Relaxed surfaces of NiAs2 (Pbca)

Miller indices refer to the conventional cell with roughly a = 5.8 Å, b = 5.8 Å, c = 11.4 Å. A slab's termination, or an adsorbate's site, needn't be the most stable one. Unless it was free, the lattice is the bulk crystal's, which may come from another functional.

A (001) slab (16 As and 8 Ni atoms), relaxed in RPBE:
24
Lattice="5.855 0 0 0 5.9345 0 0 0 24.0004" pbc="T T F"
As 3.726 0.156 7.32
As 5.057 3.124 7.32
Ni 2.969 2.261 8.049
Ni 5.813 5.229 8.049
As 0.757 1.464 8.254
As 2.171 4.432 8.254
As 3.737 1.474 10.061
As 5.046 4.442 10.061
Ni 0.036 0.683 10.566
Ni 2.891 3.65 10.566
As 0.746 2.868 11.21
As 2.181 5.836 11.21
As 3.674 2.868 12.79
As 5.109 5.836 12.79
Ni 2.964 0.683 13.434
Ni 5.819 3.65 13.434
As 0.809 1.474 13.939
As 2.118 4.442 13.939
As 3.684 1.464 15.746
As 5.098 4.432 15.746
Ni 0.041 2.261 15.951
Ni 2.886 5.229 15.951
As 0.798 0.156 16.68
As 2.129 3.124 16.68

A (001) slab with H added as an adsorbate (32 As, 1 H and 16 Ni atoms), relaxed in RPBE with the first 24 atoms held:
49
Lattice="5.855 5.9345 0 -5.855 5.9345 0 0 0 24.0004" pbc="T T F"
As -0.798 3.124 6.07
As -2.129 6.091 6.07
As 3.726 6.091 6.07
As -0.798 9.058 6.07
Ni -0.041 5.229 6.799
Ni -2.886 8.196 6.799
Ni 2.969 8.196 6.799
Ni -0.041 11.163 6.799
As 0.757 1.464 7.004
As -3.684 4.432 7.004
As 2.171 4.432 7.004
As 0.757 7.399 7.004
As -0.809 4.442 8.811
As -2.118 7.409 8.811
As 3.737 7.409 8.811
As -0.809 10.376 8.811
Ni 0.036 0.683 9.316
Ni -2.964 3.65 9.316
Ni 2.891 3.65 9.316
Ni 0.036 6.618 9.316
As 0.746 2.868 9.96
As -3.674 5.836 9.96
As 2.181 5.836 9.96
As 0.746 8.803 9.96
As -2.187 2.858 11.531
As 5.114 5.816 11.533
As -2.183 8.794 11.549
As -0.733 5.837 11.552
Ni -0.039 3.641 12.182
Ni -2.889 6.589 12.191
Ni 2.97 6.595 12.182
Ni -0.024 9.567 12.202
As 0.823 1.495 12.597
As -3.714 4.409 12.719
As 2.122 4.432 12.716
As 0.819 7.393 12.729
As -0.748 4.265 14.525
As -2.154 7.223 14.533
As 3.697 7.224 14.516
As -0.804 10.137 14.52
Ni 0.058 2.086 14.717
Ni -2.949 5.037 14.809
Ni 2.876 5.043 14.796
Ni 0.06 8.002 14.813
As -5.057 5.898 15.4
As 2.13 2.931 15.498
As 0.8 5.904 15.502
As 2.16 8.866 15.502
H -5.383 5.786 16.9

A (001) slab with H added as an adsorbate (32 As, 1 H and 16 Ni atoms), relaxed in RPBE with the first 24 atoms held:
49
Lattice="5.855 5.9345 0 -5.855 5.9345 0 0 0 24.0004" pbc="T T F"
As -0.798 3.124 6.07
As -2.129 6.091 6.07
As 3.726 6.091 6.07
As -0.798 9.058 6.07
Ni -0.041 5.229 6.799
Ni -2.886 8.196 6.799
Ni 2.969 8.196 6.799
Ni -0.041 11.163 6.799
As 0.757 1.464 7.004
As -3.684 4.432 7.004
As 2.171 4.432 7.004
As 0.757 7.399 7.004
As -0.809 4.442 8.811
As -2.118 7.409 8.811
As 3.737 7.409 8.811
As -0.809 10.376 8.811
Ni 0.036 0.683 9.316
Ni -2.964 3.65 9.316
Ni 2.891 3.65 9.316
Ni 0.036 6.618 9.316
As 0.746 2.868 9.96
As -3.674 5.836 9.96
As 2.181 5.836 9.96
As 0.746 8.803 9.96
As -2.187 2.866 11.53
As -0.743 5.837 11.541
As 5.108 5.834 11.529
As -2.185 8.802 11.545
Ni -0.042 3.64 12.19
Ni -2.89 6.609 12.186
Ni 2.964 6.601 12.231
Ni -0.039 9.577 12.167
As 0.811 1.462 12.698
As -3.743 4.44 12.682
As 2.11 4.426 12.7
As 0.797 7.41 12.717
As -0.778 4.382 14.485
As -2.174 7.353 14.505
As 3.703 7.451 14.492
As -0.745 10.303 14.462
Ni 0.068 2.231 14.733
Ni -2.99 5.172 14.723
Ni 2.9 5.226 14.731
Ni 0.042 8.133 14.769
As -5.069 6.044 15.445
As 0.75 6.014 15.448
As 2.149 3.087 15.465
As 2.097 9.038 15.525
H 3.507 6.237 15.802

A (001) slab with CO added as an adsorbate (32 As, 1 C, 16 Ni and 1 O atoms), relaxed in RPBE with the first 24 atoms held:
50
Lattice="5.855 5.9345 0 -5.855 5.9345 0 0 0 24.0004" pbc="T T F"
As -0.798 3.124 6.07
As -2.129 6.091 6.07
As 3.726 6.091 6.07
As -0.798 9.058 6.07
Ni -0.041 5.229 6.799
Ni -2.886 8.196 6.799
Ni 2.969 8.196 6.799
Ni -0.041 11.163 6.799
As 0.757 1.464 7.004
As -3.684 4.432 7.004
As 2.171 4.432 7.004
As 0.757 7.399 7.004
As -0.809 4.442 8.811
As -2.118 7.409 8.811
As 3.737 7.409 8.811
As -0.809 10.376 8.811
Ni 0.036 0.683 9.316
Ni -2.964 3.65 9.316
Ni 2.891 3.65 9.316
Ni 0.036 6.618 9.316
As 0.746 2.868 9.96
As -3.674 5.836 9.96
As 2.181 5.836 9.96
As 0.746 8.803 9.96
As -2.195 2.835 11.54
As 5.102 5.824 11.525
As -0.7 5.848 11.604
As -2.188 8.776 11.553
Ni -0.036 9.555 12.136
Ni -0.043 3.601 12.183
Ni -2.881 6.569 12.164
Ni 2.937 6.579 12.222
As 0.822 1.431 12.695
As -3.742 4.395 12.711
As 2.103 4.402 12.728
As 0.772 7.437 12.922
As -0.72 10.061 14.438
As -0.736 4.151 14.532
As -2.175 7.09 14.502
As 3.724 7.076 14.527
Ni 0.067 1.951 14.79
Ni -2.959 4.916 14.816
Ni 2.92 4.896 14.806
Ni 0.03 7.849 15.182
As 2.148 2.801 15.497
As -5.055 5.772 15.486
As 2.255 8.748 15.548
As 0.861 5.612 15.682
C -0.416 8.054 16.931
O -0.656 8.191 18.051

A (001) slab (32 As and 16 Ni atoms), relaxed in RPBE with the first 24 atoms held:
48
Lattice="5.855 5.9345 0 -5.855 5.9345 0 0 0 24.0004" pbc="T T F"
As -0.798 3.124 6.07
As -2.129 6.091 6.07
As 3.726 6.091 6.07
As -0.798 9.058 6.07
Ni -0.041 5.229 6.799
Ni -2.886 8.196 6.799
Ni 2.969 8.196 6.799
Ni -0.041 11.163 6.799
As 0.757 1.464 7.004
As -3.684 4.432 7.004
As 2.171 4.432 7.004
As 0.757 7.399 7.004
As -0.809 4.442 8.811
As -2.118 7.409 8.811
As 3.737 7.409 8.811
As -0.809 10.376 8.811
Ni 0.036 0.683 9.316
Ni -2.964 3.65 9.316
Ni 2.891 3.65 9.316
Ni 0.036 6.618 9.316
As 0.746 2.868 9.96
As -3.674 5.836 9.96
As 2.181 5.836 9.96
As 0.746 8.803 9.96
As -2.181 2.867 11.544
As -0.745 5.835 11.544
As 5.109 5.835 11.543
As -2.182 8.801 11.543
Ni -0.035 3.645 12.187
Ni -2.892 6.612 12.187
Ni 2.963 6.612 12.188
Ni -0.035 9.58 12.186
As 0.807 1.468 12.702
As -3.735 4.436 12.699
As 2.12 4.436 12.7
As 0.809 7.403 12.703
As -0.758 4.426 14.496
As -2.172 7.395 14.499
As 3.685 7.395 14.5
As -0.757 10.362 14.497
Ni 0.043 2.257 14.715
Ni -2.97 5.223 14.712
Ni 2.885 5.224 14.713
Ni 0.042 8.193 14.714
As 2.13 3.118 15.439
As -5.057 6.085 15.437
As 0.797 6.085 15.433
As 2.13 9.051 15.44

A (001) slab (16 As and 8 Ni atoms), relaxed in r2SCAN:
24
Lattice="5.7584 0 0 0 5.837 0 0 0 23.8437" pbc="T T F"
As 3.653 2.829 7.286
As 4.985 5.748 7.286
Ni 2.923 0.76 7.969
Ni 5.714 3.679 7.969
As 0.747 1.542 8.207
As 2.132 4.46 8.207
As 3.669 1.401 9.991
As 4.968 4.32 9.991
Ni 0.031 2.189 10.518
Ni 2.848 5.107 10.518
As 0.725 0.025 11.134
As 2.154 2.943 11.134
As 3.604 0.025 12.71
As 5.034 2.943 12.71
Ni 2.91 2.189 13.325
Ni 5.728 5.107 13.325
As 0.79 1.401 13.853
As 2.089 4.32 13.853
As 3.626 1.542 15.636
As 5.011 4.46 15.636
Ni 0.044 0.76 15.874
Ni 2.835 3.679 15.874
As 0.773 2.829 16.557
As 2.106 5.748 16.557

A (001) slab (16 As and 8 Ni atoms), relaxed in r2SCAN:
24
Lattice="5.7584 0 0 0 5.837 0 0 0 23.8471" pbc="T T F"
As 3.717 0.7 7.173
As 4.921 3.618 7.173
Ni 5.741 1.603 7.856
Ni 2.896 4.522 7.856
As 2.179 2.328 8.207
As 0.7 5.247 8.207
As 5.015 2.624 9.871
As 3.622 5.542 9.871
Ni 2.865 1.878 10.474
Ni 0.014 4.797 10.474
As 0.753 1.109 11.101
As 2.126 4.027 11.101
As 3.632 1.81 12.746
As 5.006 4.728 12.746
Ni 5.744 1.04 13.373
Ni 2.893 3.959 13.373
As 2.136 0.295 13.976
As 0.743 3.213 13.976
As 5.059 0.59 15.64
As 3.579 3.509 15.64
Ni 2.862 1.315 15.991
Ni 0.017 4.234 15.991
As 0.838 2.219 16.674
As 2.041 5.137 16.674

A (010) slab (32 As and 16 Ni atoms), relaxed in r2SCAN:
48
Lattice="5.7584 0 0 0 11.443 0 0 0 25.0065" pbc="T T F"
As 3.736 7.951 7.298
As 0.857 9.214 7.298
As 2.066 0.78 7.82
As 4.945 4.941 7.82
Ni 5.756 7.129 7.882
Ni 2.877 10.036 7.882
As 2.14 6.432 8.371
As 5.019 10.732 8.371
Ni 0.055 1.439 8.722
Ni 2.935 4.283 8.722
As 3.601 2.082 9.212
As 0.721 3.639 9.212
As 4.998 7.825 9.959
As 2.118 9.34 9.959
Ni 2.857 7.156 10.627
Ni 5.736 10.008 10.627
As 0.865 0.734 10.733
As 3.745 4.987 10.733
As 0.744 6.485 11.384
As 3.623 10.68 11.384
Ni 2.956 1.482 11.504
Ni 0.077 4.239 11.504
As 5.129 2.058 12.149
As 2.25 3.663 12.149
As 3.508 7.78 12.858
As 0.629 9.385 12.858
Ni 5.682 7.204 13.502
Ni 2.802 9.961 13.502
As 2.136 0.763 13.622
As 5.015 4.958 13.622
As 2.014 6.456 14.273
As 4.893 10.709 14.273
Ni 0.022 1.435 14.379
Ni 2.902 4.287 14.379
As 3.64 2.103 15.047
As 0.761 3.618 15.047
As 5.037 7.804 15.794
As 2.158 9.361 15.794
Ni 2.824 7.16 16.284
Ni 5.703 10.004 16.284
As 0.74 0.711 16.636
As 3.619 5.011 16.636
Ni 2.882 1.407 17.124
Ni 0.002 4.314 17.124
As 0.814 6.502 17.186
As 3.693 10.663 17.186
As 4.902 2.23 17.709
As 2.022 3.492 17.709

A (100) slab (32 As and 16 Ni atoms), relaxed in r2SCAN:
48
Lattice="5.837 0 0 0 11.443 0 0 0 24.1635" pbc="T T F"
As 4.852 5.173 7.054
As 3.904 10.894 7.054
As 0.159 2.293 7.233
As 2.76 8.014 7.233
Ni 0.998 4.288 7.929
Ni 1.921 10.009 7.929
Ni 3.954 1.554 7.965
Ni 4.801 7.275 7.965
As 3.268 3.753 8.338
As 5.487 9.474 8.338
As 1.754 0.822 8.423
As 1.164 6.544 8.423
As 4.741 0.648 9.921
As 4.014 6.37 9.921
As 0.311 3.499 9.976
As 2.608 9.221 9.976
Ni 3.926 4.145 10.636
Ni 4.829 9.866 10.636
Ni 1.029 1.351 10.675
Ni 1.889 7.073 10.675
As 3.234 1.968 11.312
As 5.521 7.689 11.312
As 1.784 4.834 11.404
As 1.134 10.555 11.404
As 4.703 4.834 12.759
As 4.053 10.555 12.759
As 0.316 1.968 12.852
As 2.603 7.689 12.852
Ni 3.948 1.351 13.488
Ni 1.008 4.145 13.527
Ni 4.808 7.073 13.488
Ni 1.911 9.866 13.527
As 1.823 0.648 14.242
As 3.229 3.499 14.187
As 1.096 6.37 14.242
As 5.526 9.221 14.187
As 4.672 0.822 15.74
As 4.083 6.544 15.74
As 0.35 3.753 15.825
As 2.569 9.474 15.825
Ni 1.036 1.554 16.198
Ni 3.916 4.288 16.235
Ni 1.883 7.275 16.198
Ni 4.839 10.009 16.235
As 3.077 2.293 16.93
As 5.678 8.014 16.93
As 1.933 5.173 17.109
As 0.985 10.894 17.109
